Relaxed structures from a DFT study of interstitial N at the metastable form of the coincidence interface of Si-terminated NiSi2(111) with O-terminated α-quartz SiO2(0001)

They can include metastable forms and reference structures, such as a clean host or a free molecule. Learned potentials proposed many of the starting structures, and made any amorphous part.

A periodic cell (NNi32Si64), relaxed in r2SCAN:
97
Lattice="10.7722 0 0 0 10.7722 0 0 0 10.7722" pbc="T T T"
Ni 0.036 0 0.045
Ni 5.388 0.002 0.008
Ni 2.709 2.695 0.011
Ni 0.026 5.386 0.035
Ni 2.709 8.078 0.012
Ni 8.112 2.747 0.075
Ni 8.111 8.024 0.075
Si 4.033 1.345 1.341
Si 1.339 1.369 1.348
Si 6.732 1.363 1.335
Si 4.043 4.058 1.34
Si 4.044 6.715 1.339
Si 1.339 9.404 1.349
Si 4.032 9.43 1.34
Si 6.732 9.411 1.335
Si 9.442 1.35 1.377
Si 1.357 4.03 1.366
Si 6.743 4.073 1.374
Si 9.445 4.064 1.398
Si 1.357 6.744 1.366
Si 6.741 6.7 1.375
Si 9.445 6.709 1.398
Si 9.44 9.422 1.377
Ni 2.63 0.002 2.64
Ni 8.066 0 2.689
Ni 0.004 2.696 2.72
Ni 5.38 2.72 2.671
Ni 2.692 5.387 2.701
Ni 8.089 5.387 2.744
Ni 0.004 8.078 2.719
Ni 5.378 8.056 2.67
Si 3.927 1.403 3.937
Si 3.926 9.372 3.936
Si 1.331 1.345 4.043
Si 6.688 1.348 3.996
Si 4.037 4.048 4.046
Si 4.037 6.728 4.046
Si 6.731 6.736 4.048
Si 1.33 9.43 4.042
Si 6.687 9.425 3.996
Si 9.407 1.339 4.064
Si 6.732 4.04 4.05
Si 9.424 4.031 4.072
Si 1.331 4.059 4.053
Si 1.331 6.715 4.053
Si 9.424 6.744 4.072
Si 9.408 9.435 4.064
Ni 5.144 0.001 5.154
Ni 0 0.001 5.398
Ni 2.661 2.721 5.389
Ni 8.074 2.691 5.414
Ni 5.386 5.388 5.395
Ni 10.757 5.387 5.409
Ni 2.66 8.055 5.388
Ni 8.075 8.083 5.412
Si 6.472 1.487 6.482
Si 6.47 9.286 6.482
Si 3.986 1.349 6.698
Si 1.326 1.363 6.741
Si 4.04 4.041 6.741
Si 4.038 6.735 6.742
Si 1.325 9.41 6.742
Si 3.986 9.424 6.695
Si 9.473 1.373 6.808
Si 9.438 4.03 6.762
Si 1.364 4.072 6.752
Si 6.749 4.064 6.758
Si 1.364 6.701 6.75
Si 6.749 6.711 6.758
Si 9.437 6.743 6.762
Si 9.473 9.399 6.806
N 6.999 0 7.022
Ni 2.679 0 8.073
Ni 0.065 2.746 8.121
Ni 5.404 2.693 8.083
Ni 2.733 5.387 8.097
Ni 8.096 5.386 8.105
Ni 0.064 8.025 8.12
Ni 5.402 8.082 8.084
Ni 8.309 10.771 8.32
Si 4.055 1.338 9.414
Si 4.061 4.03 9.433
Si 6.753 4.03 9.447
Si 4.061 6.743 9.432
Si 6.752 6.743 9.447
Si 1.366 9.423 9.449
Si 4.055 9.435 9.416
Si 1.367 1.348 9.451
Si 6.798 1.374 9.483
Si 9.506 1.416 9.515
Si 1.388 4.064 9.453
Si 9.45 4.053 9.459
Si 1.388 6.709 9.453
Si 9.45 6.718 9.459
Si 6.796 9.398 9.484
Si 9.506 9.356 9.516
Ni 5.399 5.386 10.765

A periodic cell (NNi32Si64), relaxed in r2SCAN:
97
Lattice="10.7722 0 0 0 10.7722 0 0 0 10.7722" pbc="T T T"
Ni 2.71 2.697 0.028
Ni 10.768 5.414 0.015
Ni 0.018 0.007 0.067
Ni 5.326 0.005 0.071
Ni 8.069 2.714 0.055
Ni 8.071 8.026 0.062
Si 3.994 6.709 1.314
Si 6.703 9.404 1.337
Si 4.009 1.345 1.398
Si 6.715 1.342 1.374
Si 9.413 1.346 1.388
Si 1.35 1.355 1.371
Si 1.338 4.046 1.352
Si 4.044 4.031 1.371
Si 6.702 4.02 1.359
Si 9.431 4.037 1.353
Si 1.342 6.737 1.359
Si 6.716 6.675 1.357
Si 9.413 6.701 1.385
Si 1.336 9.414 1.365
Si 3.974 9.418 1.355
Si 9.418 9.408 1.363
Ni 5.324 8.04 2.64
Ni 0.003 2.704 2.693
Ni 5.379 2.684 2.731
Ni 8.065 5.301 2.69
Ni 2.68 5.375 2.702
Ni 0 8.072 2.709
Ni 8.057 10.745 2.704
Ni 2.637 10.769 2.714
Si 3.991 1.345 4.038
Si 9.42 1.333 4.036
Si 6.667 6.632 3.953
Si 9.434 6.646 3.987
Si 3.967 9.389 3.996
Si 6.673 9.359 3.961
Si 9.404 9.387 4.044
Si 6.71 1.307 4.075
Si 1.319 1.354 4.06
Si 1.34 4.032 4.055
Si 4.016 4.024 4.056
Si 6.734 3.991 4.084
Si 9.418 4.003 4.061
Si 1.331 6.715 4.053
Si 4.018 6.713 4.052
Si 1.314 9.427 4.07
Ni 8.032 7.881 5.231
Ni 5.255 10.732 5.329
Ni 10.754 0.036 5.423
Ni 8.109 2.641 5.429
Ni 2.671 2.691 5.399
Ni 5.361 5.358 5.395
Ni 10.762 5.362 5.395
Ni 2.668 8.061 5.397
Si 6.47 9.123 6.419
Si 9.351 9.44 6.577
Si 6.864 1.158 6.689
Si 4.038 1.328 6.738
Si 4.02 4.031 6.748
Si 6.723 3.979 6.74
Si 1.372 4.074 6.748
Si 1.3 6.745 6.742
Si 4.035 6.734 6.743
Si 6.728 6.655 6.736
Si 9.378 6.72 6.708
Si 1.318 9.436 6.74
N 7.76 10.231 6.673
Si 1.356 1.372 6.77
Si 9.444 4.031 6.764
Si 3.975 9.421 6.757
Si 9.528 1.443 6.873
Ni 10.671 8.127 8.032
Ni 5.356 2.682 8.074
Ni 2.689 5.435 8.089
Ni 8.071 5.354 8.095
Ni 5.404 8.095 8.102
Ni 2.667 10.765 8.108
Ni 0.09 2.782 8.155
Ni 8.156 0.183 8.4
Si 4.035 1.341 9.436
Si 4.022 4.044 9.418
Si 6.72 4.01 9.432
Si 4.042 6.744 9.434
Si 6.731 6.722 9.439
Si 9.402 6.739 9.425
Si 1.297 6.764 9.401
Si 1.29 9.43 9.428
Si 4.033 9.431 9.445
Si 1.362 1.353 9.473
Si 6.665 1.393 9.5
Si 9.518 1.444 9.539
Si 1.392 4.094 9.472
Si 9.424 4.056 9.467
Si 9.425 9.428 9.501
Si 6.738 9.452 9.5
Ni 2.651 8.078 10.749
Ni 5.369 5.363 10.767

A periodic cell (NNi32Si64), relaxed in r2SCAN:
97
Lattice="10.7722 0 0 0 10.7722 0 0 0 10.7722" pbc="T T T"
Ni 2.718 2.687 -0.001
Ni 0.009 5.394 -0.001
Ni 8.08 8.088 0.004
Ni 5.409 10.757 0.003
Si 6.476 9.156 1.21
Si 1.374 1.352 1.345
Si 6.808 1.385 1.321
Si 9.513 1.42 1.275
Si 1.347 4.025 1.324
Si 6.74 4.011 1.33
Si 9.447 4.05 1.347
Si 3.932 6.613 1.292
Si 6.694 6.67 1.348
Si 1.33 9.418 1.331
Si 3.992 9.37 1.346
Si 9.479 9.484 1.322
Si 4.063 1.318 1.357
Si 4.04 4.014 1.354
Si 1.336 6.716 1.354
Si 9.412 6.74 1.356
Ni 8.32 0.228 2.696
Ni 0.044 2.72 2.693
Ni 5.397 2.682 2.695
Ni 2.637 5.315 2.696
Ni 8.072 5.362 2.696
Ni 5.15 7.831 2.695
Ni 0.005 8.074 2.694
N 7.006 9.704 2.694
Ni 2.685 10.749 2.693
Si 4.063 1.317 4.032
Si 1.375 1.354 4.042
Si 4.04 4.015 4.036
Si 9.447 4.051 4.042
Si 1.336 6.718 4.036
Si 6.693 6.671 4.04
Si 9.413 6.739 4.032
Si 3.992 9.373 4.043
Si 6.806 1.387 4.07
Si 9.515 1.419 4.115
Si 1.347 4.022 4.065
Si 6.74 4.007 4.059
Si 3.933 6.611 4.097
Si 1.331 9.417 4.058
Si 9.48 9.487 4.068
Si 6.475 9.156 4.178
Ni 0.075 0.026 5.443
Ni 2.718 2.686 5.389
Ni 8.12 2.75 5.445
Ni 5.385 5.345 5.412
Ni 0.009 5.394 5.389
Ni 2.666 8.063 5.412
Ni 8.08 8.088 5.382
Ni 5.409 10.759 5.387
Si 4.068 1.335 6.725
Si 6.759 1.349 6.725
Si 9.456 1.362 6.749
Si 1.363 4.041 6.72
Si 4.041 6.721 6.739
Si 6.737 6.724 6.733
Si 9.429 6.748 6.721
Si 4.044 9.415 6.734
Si 9.444 9.436 6.722
Si 1.396 1.356 6.761
Si 4.05 4.014 6.754
Si 6.748 4.05 6.765
Si 9.451 4.072 6.761
Si 1.335 6.726 6.753
Si 1.37 9.426 6.766
Si 6.753 9.432 6.755
Ni 8.101 0.005 8.08
Ni 0.033 2.71 8.08
Ni 5.405 2.67 8.081
Ni 2.696 5.374 8.08
Ni 8.094 5.42 8.08
Ni 5.389 8.07 8.08
Ni 10.762 8.083 8.079
Ni 2.739 10.771 8.082
Si 4.069 1.334 9.438
Si 1.396 1.358 9.401
Si 6.759 1.351 9.436
Si 9.456 1.361 9.413
Si 1.363 4.039 9.44
Si 4.05 4.016 9.407
Si 6.747 4.048 9.396
Si 9.451 4.074 9.4
Si 1.335 6.728 9.406
Si 4.041 6.719 9.421
Si 6.736 6.726 9.426
Si 9.429 6.746 9.438
Si 1.368 9.424 9.395
Si 4.045 9.416 9.428
Si 6.753 9.43 9.404
Si 9.444 9.438 9.437
Ni 0.072 0.025 10.717
Ni 8.12 2.751 10.717
Ni 5.384 5.346 10.748
Ni 2.664 8.062 10.747

A periodic cell (NNi37O48Si94), relaxed in r2SCAN with the first 33 atoms held:
180
Lattice="9.52 3.2978 0 -7.616 6.5957 0 -0.1649 -0.3403 27.5244" pbc="T T T"
Si -4.725 6.438 22.574
Si 0.007 7.894 22.567
Si -1.216 3.281 22.749
Si 3.422 4.505 22.912
O 3.299 1.285 23.177
O 0.062 6.481 23.345
O -1.65 4.631 23.546
O 7.673 2.518 23.643
O -0.281 2.346 23.702
O 2.869 5.795 23.733
O -5.008 5.403 23.787
O 3.897 3.492 24.135
Si -0.904 5.771 24.498
Si 3.814 1.872 24.638
Si 0.181 2.374 25.287
Si 2.185 5.782 25.254
Si 0.182 8.958 25.283
Si -5.48 5.61 25.359
Si 5.989 5.664 25.499
Ni -1.783 7.681 25.869
Ni 2.107 1.283 26.104
Ni 4.049 4.513 26.11
Ni 0.314 4.602 26.08
Ni -1.708 1.211 26.214
Ni 2.094 7.889 26.163
Ni -3.618 4.494 26.277
Si 0.221 0.179 26.719
Si 5.904 3.304 26.705
Si 3.986 6.716 26.737
Si 2.149 3.438 26.804
Si -1.619 3.474 26.782
Si -3.626 6.698 26.785
Si 0.19 6.78 26.765
Si -1.558 8.107 0.69
Si 2.286 1.564 0.827
Si 4.187 4.791 0.814
Si 0.412 4.856 0.816
Si -1.53 1.551 0.893
Si -3.387 4.874 0.933
Si 2.273 8.151 0.865
Ni 6.09 3.689 1.608
Ni 4.198 7.008 1.603
Ni 0.351 7.051 1.646
Ni 0.376 0.459 1.66
Ni -1.483 3.747 1.685
Ni 2.295 3.741 1.692
Ni -3.433 7.066 1.681
Si 0.399 2.639 2.412
Si 4.188 2.639 2.411
Si -5.34 5.931 2.36
Si 2.267 5.947 2.358
Si 6.107 5.909 2.35
Si -1.528 5.954 2.405
Si 0.378 9.231 2.379
Si 6.08 3.696 3.924
Si 0.349 7.015 3.948
Si 4.169 7.006 3.926
Si 0.363 0.426 3.966
Si -1.523 3.721 3.974
Si 2.282 3.709 3.975
Si -3.438 7.031 3.968
Ni -5.349 5.909 4.7
Ni 2.255 5.915 4.699
Ni 6.076 5.894 4.679
Ni 0.363 9.203 4.726
Ni 0.378 2.615 4.758
Ni 4.187 2.619 4.766
Ni -1.55 5.92 4.755
Si -1.543 1.51 5.473
Si 2.28 1.504 5.51
Si -3.453 4.792 5.475
Si 0.358 4.82 5.5
Si 4.163 4.82 5.469
Si -1.537 8.11 5.534
Si 2.272 8.102 5.477
Si 2.241 5.888 7.042
Si 6.054 5.87 7.021
Si 0.364 2.594 7.081
Si 4.175 2.587 7.097
Si -5.348 5.893 7.051
Si -1.572 5.909 7.085
Si 0.357 9.166 7.065
Ni -1.557 1.476 7.768
Ni 2.277 1.49 7.824
Ni -3.475 4.757 7.78
Ni 0.332 4.81 7.811
Ni 4.139 4.796 7.767
Ni 2.279 8.067 7.776
Ni -1.546 8.089 7.874
Si 0.374 0.375 8.543
Si -1.569 3.674 8.553
Si 2.248 3.692 8.6
Si 6.039 3.7 8.596
Si -3.445 6.958 8.628
Si 0.362 7.017 8.627
Si 4.156 6.955 8.631
Si -1.546 1.44 10.109
Si -3.489 4.705 10.173
Si 4.106 4.706 10.151
Si 0.299 4.868 10.176
Si 2.289 8.076 10.171
Si 2.384 1.503 10.305
Si -1.628 8.143 10.425
Ni 0.398 0.356 10.764
Ni -1.58 3.651 10.803
Ni 2.115 3.786 10.841
Ni 6.076 3.792 10.831
Ni -3.422 6.824 10.868
Ni 4.15 6.933 10.904
Ni 0.38 7.084 10.881
Si 0.37 2.512 11.452
Ni 4.083 2.593 11.493
Si -5.363 5.87 11.602
Si -1.47 5.874 11.643
Si 7.941 2.672 11.699
Si 2.159 5.972 11.693
Si 6.02 5.872 11.799
Ni 3.922 4.936 12.532
Si -1.395 2.745 12.956
Si 3.365 3.053 13.6
Si 8.143 3.828 13.768
Si -0.861 5.555 13.89
O 1.838 3.064 14.247
N -0.937 3.837 14.165
O 0.017 -0.036 14.418
O 0.647 5.525 14.649
Si 3.709 5.917 14.603
O -1.831 6.59 14.636
O 4.251 2.183 14.68
O 2.973 7.393 14.686
Si 0.627 3.881 14.946
O 7.068 4.095 14.992
O 5.298 6.184 14.977
Si 2.233 8.62 15.439
Si -2.736 7.559 15.55
Si 6.322 5.279 15.841
O 3.166 5.045 15.941
O 0.781 8.229 16.019
O -3.9 6.634 16.166
O -2.18 3.036 16.488
O 0.445 3.326 16.463
O -6.375 5.886 16.638
O -1.775 8.11 16.721
O 5.5 4.538 17.019
Si -4.948 6.208 17.309
Si -0.243 8.094 17.252
Si -0.87 3.101 17.411
Si 3.918 4.682 17.351
O 0.154 6.689 17.944
O 3.429 3.288 17.989
O -4.456 4.877 18.102
O 2.488 0.833 18.341
O -0.861 1.733 18.251
O 7.482 2.682 18.332
O -0.973 4.34 18.412
O 3.705 5.887 18.41
Si 2.988 2.172 19.077
Si -0.377 5.677 19.072
Si 7.909 3.964 19.203
Si 4.287 7.204 19.15
O 3.041 8.042 19.74
O -1.622 6.38 19.799
O 1.708 2.754 19.869
O 6.614 4.527 20.013
O 0.868 5.277 20.042
O 4.217 1.777 20.072
O -0.496 0.235 20.266
O -4.229 3.456 20.338
Si -2.491 7.25 20.827
Si 1.118 3.886 20.853
Si 2.321 8.956 20.854
Si 5.888 5.466 21.121
O -0.347 3.505 21.409
O -3.454 6.171 21.591
O -6.087 6.434 21.724
O 1.334 7.968 21.667
O -1.41 8.018 21.774
O 4.649 4.752 21.898
O 2.159 3.985 22.074
O -2.586 2.576 22.277

A periodic cell (Ni37O48Si94), relaxed in r2SCAN with the first 33 atoms held:
179
Lattice="9.52 3.2978 0 -7.616 6.5957 0 -0.1649 -0.3403 27.5244" pbc="T T T"
Si -4.725 6.438 22.574
Si 0.007 7.894 22.567
Si -1.216 3.281 22.749
Si 3.422 4.505 22.912
O 3.299 1.285 23.177
O 0.062 6.481 23.345
O -1.65 4.631 23.546
O 7.673 2.518 23.643
O -0.281 2.346 23.702
O 2.869 5.795 23.733
O -5.008 5.403 23.787
O 3.897 3.492 24.135
Si -0.904 5.771 24.498
Si 3.814 1.872 24.638
Si 0.181 2.374 25.287
Si 2.185 5.782 25.254
Si 0.182 8.958 25.283
Si -5.48 5.61 25.359
Si 5.989 5.664 25.499
Ni -1.783 7.681 25.869
Ni 2.107 1.283 26.104
Ni 4.049 4.513 26.11
Ni 0.314 4.602 26.08
Ni -1.708 1.211 26.214
Ni 2.094 7.889 26.163
Ni -3.618 4.494 26.277
Si 0.221 0.179 26.719
Si 5.904 3.304 26.705
Si 3.986 6.716 26.737
Si 2.149 3.438 26.804
Si -1.619 3.474 26.782
Si -3.626 6.698 26.785
Si 0.19 6.78 26.765
Si -1.548 8.115 0.695
Si 2.297 1.572 0.832
Si 4.199 4.799 0.818
Si 0.424 4.865 0.82
Si -1.513 1.559 0.898
Si -3.376 4.883 0.937
Si 2.283 8.16 0.87
Ni 6.105 3.7 1.615
Ni 4.209 7.016 1.614
Ni 0.393 0.467 1.677
Ni -1.469 3.757 1.687
Ni 2.308 3.753 1.7
Ni -3.421 7.074 1.69
Ni 0.363 7.061 1.658
Si 0.413 2.651 2.424
Si 4.203 2.651 2.42
Si -5.323 5.938 2.381
Si 6.122 5.922 2.362
Si -1.514 5.962 2.419
Si 2.28 5.958 2.378
Si 0.393 9.243 2.395
Si 6.105 3.715 3.936
Si 4.191 7.02 3.943
Si 0.394 0.443 3.987
Si -1.499 3.74 3.982
Si 2.306 3.73 3.988
Si -3.416 7.045 3.983
Si 0.372 7.037 3.964
Ni -5.318 5.917 4.734
Ni 2.274 5.936 4.73
Ni 6.106 5.915 4.695
Ni 0.391 9.228 4.748
Ni 0.404 2.64 4.773
Ni 4.213 2.636 4.776
Ni -1.526 5.937 4.774
Si -1.512 1.536 5.503
Si 2.307 1.523 5.522
Si -3.42 4.806 5.517
Si 0.38 4.84 5.536
Si 4.192 4.84 5.484
Si 2.295 8.123 5.515
Si -1.508 8.131 5.551
Si 6.092 5.899 7.043
Si 0.398 2.627 7.1
Si 4.207 2.613 7.109
Si -5.308 5.91 7.092
Si -1.537 5.934 7.109
Si 2.268 5.922 7.078
Si 0.396 9.205 7.09
Ni -1.516 1.52 7.806
Ni 2.307 1.514 7.833
Ni -3.422 4.772 7.844
Ni 4.175 4.823 7.78
Ni 2.304 8.106 7.828
Ni 0.357 4.841 7.861
Ni -1.506 8.122 7.887
Si 0.409 0.419 8.601
Si -1.522 3.7 8.645
Si 2.284 3.718 8.611
Si 6.085 3.737 8.609
Si -3.413 6.992 8.639
Si 4.186 6.982 8.659
Si 0.391 7.055 8.683
Si -1.473 1.486 10.153
Si -3.425 4.73 10.247
Si 4.151 4.758 10.155
Si 0.332 4.899 10.228
Si 2.318 8.128 10.232
Si 2.413 1.539 10.312
Si -1.573 8.189 10.404
Ni 0.445 0.42 10.839
Ni 2.157 3.823 10.845
Ni 6.146 3.845 10.841
Ni -1.512 3.653 10.946
Ni -3.386 6.863 10.879
Ni 4.177 6.971 10.928
Ni 0.415 7.118 10.953
Ni 4.157 2.63 11.383
Si 0.438 2.573 11.571
Si -5.317 5.91 11.644
Si 7.981 2.735 11.735
Si -1.457 5.945 11.658
Si 2.215 5.978 11.729
Si 6.051 5.907 11.766
Ni 3.996 4.907 12.54
Si -1.234 2.919 13.234
Si 3.65 2.896 13.528
Si 8.105 3.896 13.822
Si -0.997 5.298 13.837
O 2.169 2.766 14.247
O 0.554 5.01 14.374
O -0.06 -0.06 14.473
O 4.591 1.99 14.535
Si 0.727 3.375 14.618
Si 3.686 5.878 14.588
O 2.903 7.336 14.625
O -1.724 6.255 14.892
O 6.966 4.05 15.005
O 5.257 6.209 14.989
Si 2.196 8.555 15.422
Si -2.626 7.411 15.583
Si 6.282 5.287 15.832
O 3.146 5.021 15.934
O 0.774 8.07 16.011
O -3.923 6.642 16.14
O 0.42 2.959 16.167
O -2.143 3.051 16.35
O -6.38 5.803 16.606
O -1.741 8.018 16.794
O 5.479 4.613 17.057
Si -0.804 3.17 17.236
Si -4.964 6.174 17.276
Si -0.206 8.207 17.285
Si 3.884 4.685 17.356
O -0.669 4.631 17.884
O 7.558 3.029 18.025
O 3.426 3.275 17.995
O -4.451 4.853 18.078
O 2.445 0.811 18.289
O 0.244 7.062 18.325
O -0.893 2.08 18.412
O 3.645 5.889 18.412
Si -0.292 5.719 19.02
Si 3.022 2.107 19.051
Si 4.294 7.185 19.138
Si 7.951 4.105 19.154
O -1.64 6.101 19.823
O 3.087 8.033 19.773
O 4.3 1.637 19.95
O 1.79 2.657 19.935
O 0.901 5.155 19.963
O -0.439 0.22 20.12
O 6.646 4.481 20.05
O -4.192 3.416 20.289
Si 1.14 3.814 20.849
Si -2.454 7.119 20.778
Si 2.333 8.975 20.832
Si 5.899 5.447 21.121
O -0.337 3.465 21.403
O -3.466 6.133 21.596
O -6.096 6.463 21.727
O -1.377 7.932 21.699
O 1.326 8.018 21.657
O 4.647 4.747 21.891
O 2.151 3.988 22.085
O -2.592 2.583 22.283

A periodic cell (NNi37O48Si94), relaxed in r2SCAN with the first 33 atoms held:
180
Lattice="9.52 3.2978 0 -7.616 6.5957 0 -0.1649 -0.3403 27.5244" pbc="T T T"
Si -4.725 6.438 22.574
Si 0.007 7.894 22.567
Si -1.216 3.281 22.749
Si 3.422 4.505 22.912
O 3.299 1.285 23.177
O 0.062 6.481 23.345
O -1.65 4.631 23.546
O 7.673 2.518 23.643
O -0.281 2.346 23.702
O 2.869 5.795 23.733
O -5.008 5.403 23.787
O 3.897 3.492 24.135
Si -0.904 5.771 24.498
Si 3.814 1.872 24.638
Si 0.181 2.374 25.287
Si 2.185 5.782 25.254
Si 0.182 8.958 25.283
Si -5.48 5.61 25.359
Si 5.989 5.664 25.499
Ni -1.783 7.681 25.869
Ni 2.107 1.283 26.104
Ni 4.049 4.513 26.11
Ni 0.314 4.602 26.08
Ni -1.708 1.211 26.214
Ni 2.094 7.889 26.163
Ni -3.618 4.494 26.277
Si 0.221 0.179 26.719
Si 5.904 3.304 26.705
Si 3.986 6.716 26.737
Si 2.149 3.438 26.804
Si -1.619 3.474 26.782
Si -3.626 6.698 26.785
Si 0.19 6.78 26.765
Si -1.52 8.109 0.691
Si 2.323 1.567 0.826
Si 4.224 4.792 0.812
Si 0.446 4.858 0.815
Si -1.486 1.553 0.892
Si -3.345 4.876 0.931
Si 2.312 8.149 0.863
Ni 6.136 3.693 1.603
Ni 4.242 7.008 1.599
Ni 0.421 0.457 1.652
Ni -1.441 3.748 1.683
Ni 2.336 3.745 1.687
Ni 0.401 7.049 1.653
Ni -3.388 7.069 1.671
Si 0.446 2.638 2.402
Si 4.235 2.644 2.402
Si -5.29 5.931 2.352
Si 2.321 5.946 2.368
Si 6.151 5.911 2.352
Si -1.48 5.956 2.401
Si 0.426 9.233 2.376
Si 6.156 3.702 3.92
Si 4.248 7.009 3.922
Si 0.441 0.422 3.956
Si -1.45 3.724 3.971
Si 2.354 3.713 3.97
Si -3.358 7.039 3.958
Si 0.436 7.015 3.954
Ni 0.455 2.607 4.74
Ni 4.264 2.628 4.747
Ni -5.26 5.915 4.687
Ni -1.468 5.928 4.747
Ni 2.353 5.911 4.721
Ni 6.153 5.901 4.681
Ni 0.444 9.206 4.722
Si -1.462 1.511 5.472
Si 2.368 1.51 5.497
Si -3.366 4.797 5.472
Si 0.444 4.812 5.48
Si 4.262 4.812 5.501
Si -1.458 8.123 5.526
Si 2.363 8.11 5.464
Si -5.231 5.9 7.033
Si 6.167 5.878 7.021
Si 0.472 2.587 7.059
Si 4.278 2.594 7.08
Si -1.459 5.919 7.069
Si 2.376 5.874 7.057
Si 0.472 9.178 7.058
Ni -1.451 1.488 7.77
Ni 2.39 1.492 7.809
Ni -3.352 4.771 7.784
Ni 0.447 4.792 7.779
Ni 4.29 4.775 7.829
Ni 2.405 8.076 7.759
Ni -1.444 8.113 7.865
Si 0.488 0.396 8.544
Si -1.45 3.682 8.546
Si 0.473 7.002 8.541
Si 2.354 3.684 8.612
Si -3.342 6.973 8.622
Si 4.288 6.96 8.613
Si 6.194 3.697 8.705
Si -1.383 1.485 10.098
Si 0.409 4.843 10.138
Si 2.454 8.072 10.113
Si -3.357 4.733 10.168
Si 4.258 4.677 10.174
Si 2.492 1.518 10.308
Si -1.513 8.158 10.314
Ni 0.525 0.383 10.784
Ni -1.447 3.667 10.796
Ni 0.496 7.07 10.768
Ni 2.213 3.781 10.858
Ni -3.296 6.843 10.873
Ni 4.274 6.947 10.89
Ni 6.293 3.815 11.025
Ni 4.225 2.609 11.405
Si 0.614 9.142 11.539
Si 0.441 2.552 11.604
Si -5.24 5.89 11.61
Si -1.326 5.931 11.635
Si 2.247 5.949 11.594
Si 6.175 5.977 11.746
Ni 4.081 4.947 12.487
N 7.269 3.148 12.759
Si -1.364 3.06 13.13
Si 3.741 2.923 13.572
Si 7.912 4.15 13.941
Si -0.851 5.248 13.857
Si 3.915 6.418 14.039
O 2.312 2.973 14.415
O 2.873 7.62 14.393
O -0.238 0.161 14.528
O 4.654 1.956 14.541
O 0.653 5.078 14.519
O -1.678 6.206 14.852
O 6.817 4.361 15.131
O 5.159 6.599 15.069
Si 1.489 3.973 15.386
Si 2.171 8.758 15.354
Si -2.529 7.377 15.568
Si 6.131 5.59 15.916
O 0.88 8.104 16.063
O -3.808 6.626 16.193
O 0.452 3.099 16.295
O 2.574 4.801 16.295
O -2.222 3.246 16.481
O -6.311 5.939 16.475
O -1.643 8.008 16.767
O 5.186 4.862 16.991
Si -0.826 3.297 17.296
Si -4.925 6.183 17.253
Si -0.141 8.265 17.306
Si 3.668 4.697 17.508
O -0.66 4.765 17.918
O 7.553 3.126 17.992
O -4.534 4.802 18.028
O 3.529 3.247 18.177
O 2.479 0.788 18.308
O -0.917 2.176 18.445
O 0.285 7.17 18.415
O 3.455 5.923 18.531
Si 3.007 2.06 19.141
Si -0.254 5.806 19.077
Si 7.925 4.184 19.154
Si 4.206 7.219 19.157
O 3.049 8.157 19.741
O 1.733 2.63 19.948
O -1.609 6.137 19.881
O 6.589 4.549 20.004
O 0.929 5.176 19.99
O 4.248 1.6 20.07
O -0.499 0.293 20.16
O -4.273 3.457 20.305
Si -2.457 7.103 20.849
Si 2.298 9.046 20.842
Si 1.134 3.817 20.861
Si 5.865 5.491 21.114
O -0.345 3.488 21.404
O -3.454 6.083 21.636
O 1.313 8.043 21.64
O -6.103 6.498 21.733
O -1.397 7.949 21.746
O 4.64 4.759 21.889
O 2.159 3.97 22.084
O -2.597 2.604 22.257
